Relaxed surfaces of AcSn3 (Pm-3m)

Miller indices refer to the conventional cell with roughly a = 4.8 Å. A slab's termination, or an adsorbate's site, needn't be the most stable one. Unless it was free, the lattice is the bulk crystal's, which may come from another functional.

A (111) slab (6 Ac and 18 Sn atoms), relaxed in LDA:
24
Lattice="6.7925 0 0 3.3963 5.8825 0 0 0 29.6652" pbc="T T F"
Sn 3.396 0.214 7.931
Sn 1.884 2.834 7.931
Sn 4.909 2.834 7.931
Ac 0 0 8.002
Sn 1.782 1.029 10.606
Sn 5.011 1.029 10.606
Sn 3.396 3.825 10.606
Ac 6.793 3.922 10.637
Ac 3.396 1.961 13.426
Sn 6.793 2.053 13.494
Sn 5.174 4.856 13.494
Sn 8.411 4.856 13.494
Ac 0 0 16.239
Sn 5.174 2.987 16.171
Sn 8.411 2.987 16.171
Sn 6.793 5.79 16.171
Ac 6.793 3.922 19.028
Sn 1.615 0.932 19.059
Sn 5.178 0.932 19.059
Sn 3.396 4.018 19.059
Sn 6.793 1.747 21.735
Ac 3.396 1.961 21.663
Sn 4.909 5.009 21.735
Sn 8.676 5.009 21.735

A (110) slab (10 Ac and 30 Sn atoms), relaxed in LDA:
40
Lattice="6.7925 0 0 0 9.6061 0 0 0 32.7814" pbc="T T F"
Sn 1.965 7.205 8.315
Sn 4.827 7.205 8.315
Sn 3.396 0.077 9.486
Sn 3.396 4.726 9.486
Ac 0 0.002 9.688
Ac 0 4.801 9.688
Sn 1.733 2.402 11.266
Sn 5.059 2.402 11.266
Sn 1.634 7.205 11.374
Sn 5.159 7.205 11.374
Sn 0 0.059 12.995
Sn 0 4.744 12.995
Ac 3.396 4.819 13.028
Ac 3.396 9.59 13.028
Sn 1.681 2.402 14.668
Sn 5.111 2.402 14.668
Sn 1.701 7.205 14.745
Sn 5.091 7.205 14.745
Ac 0 0 16.391
Sn 3.396 0 16.391
Ac 0 4.803 16.391
Sn 3.396 4.803 16.391
Sn 1.701 2.402 18.036
Sn 5.091 2.402 18.036
Sn 1.681 7.205 18.113
Sn 5.111 7.205 18.113
Ac 3.396 0.016 19.753
Ac 3.396 4.787 19.753
Sn 0 4.862 19.786
Sn 0 9.547 19.786
Sn 1.634 2.402 21.407
Sn 5.159 2.402 21.407
Sn 1.733 7.205 21.515
Sn 5.059 7.205 21.515
Ac 0 4.805 23.094
Ac 0 9.604 23.094
Sn 3.396 4.88 23.296
Sn 3.396 9.529 23.296
Sn 1.965 2.402 24.466
Sn 4.827 2.402 24.466

A (221) slab (14 Ac and 42 Sn atoms), relaxed in LDA:
56
Lattice="6.7925 0 0 0 20.3776 0 0 0 27.0071" pbc="T T F"
Sn 1.439 1.605 8.185
Sn 5.354 1.605 8.185
Sn 0 19.401 8.69
Ac 0 9.031 8.818
Sn 3.396 9.087 8.835
Ac 3.396 19.217 8.756
Sn 1.68 6.282 9.541
Sn 5.112 6.282 9.541
Sn 1.858 16.319 9.602
Sn 4.935 16.319 9.602
Sn 0 3.594 10.197
Ac 3.396 3.447 10.318
Sn 3.396 13.691 10.251
Ac 0 13.534 10.384
Sn 1.825 10.755 10.964
Sn 4.967 10.755 10.964
Sn 1.736 0.552 11.119
Sn 5.056 0.552 11.119
Sn 3.396 18.12 11.833
Sn 0 7.885 11.859
Ac 0 18.108 11.949
Ac 3.396 7.931 12.073
Sn 1.711 15.244 12.63
Sn 5.082 15.244 12.63
Sn 1.668 5.1 12.656
Sn 5.125 5.1 12.656
Ac 0 2.264 13.504
Sn 3.396 2.264 13.504
Sn 0 12.453 13.504
Ac 3.396 12.453 13.504
Sn 1.711 9.662 14.377
Sn 5.082 9.662 14.377
Sn 1.668 19.806 14.351
Sn 5.125 19.806 14.351
Ac 3.396 16.975 14.934
Ac 0 6.798 15.058
Sn 0 17.021 15.148
Sn 3.396 6.786 15.174
Sn 1.736 3.977 15.888
Sn 5.056 3.977 15.888
Sn 1.825 14.151 16.043
Sn 4.967 14.151 16.043
Ac 0 11.372 16.623
Ac 3.396 1.082 16.689
Sn 0 0.934 16.811
Sn 3.396 11.215 16.756
Sn 1.858 8.587 17.405
Sn 4.935 8.587 17.405
Sn 1.68 18.624 17.466
Sn 5.112 18.624 17.466
Sn 3.396 15.819 18.172
Ac 0 15.875 18.189
Sn 0 5.505 18.317
Ac 3.396 5.689 18.252
Sn 1.439 2.924 18.822
Sn 5.354 2.924 18.822

A (331) slab (10 Ac and 30 Sn atoms), relaxed in LDA:
40
Lattice="6.7925 0 0 3.3963 14.804 0 0 0 25.7171" pbc="T T F"
Sn 3.395 9.35 8.047
Ac 6.792 9.346 7.993
Sn 1.44 1.84 8.179
Sn 5.349 1.835 8.184
Sn 3.397 14.047 8.971
Sn 1.618 6.664 9.063
Sn 5.176 6.665 9.067
Ac 6.791 13.971 9.166
Sn 6.793 3.996 9.944
Ac 3.396 3.923 10.034
Sn 4.997 11.265 10.013
Sn 8.595 11.269 10.004
Sn 1.71 1.142 11.206
Sn 5.073 1.14 11.214
Sn 6.791 8.627 11.153
Ac 3.397 8.605 11.374
Sn 1.753 5.824 12.257
Sn 5.035 5.821 12.262
Ac 3.395 13.222 12.382
Sn 6.791 13.18 12.385
Ac 6.794 3.14 13.335
Sn 3.398 3.182 13.332
Sn 5.153 10.541 13.455
Sn 8.436 10.538 13.46
Ac 6.792 7.757 14.343
Sn 1.719 0.418 14.503
Sn 5.083 0.416 14.511
Sn 3.398 7.736 14.564
Sn 1.594 5.093 15.713
Sn 5.192 5.098 15.704
Ac 6.793 12.439 15.683
Sn 3.395 12.366 15.773
Ac 3.398 2.391 16.551
Sn 5.013 9.697 16.65
Sn 6.792 2.316 16.746
Sn 8.571 9.698 16.654
Sn 4.839 14.527 17.533
Sn 8.749 14.522 17.538
Ac 3.397 7.016 17.724
Sn 6.794 7.012 17.67
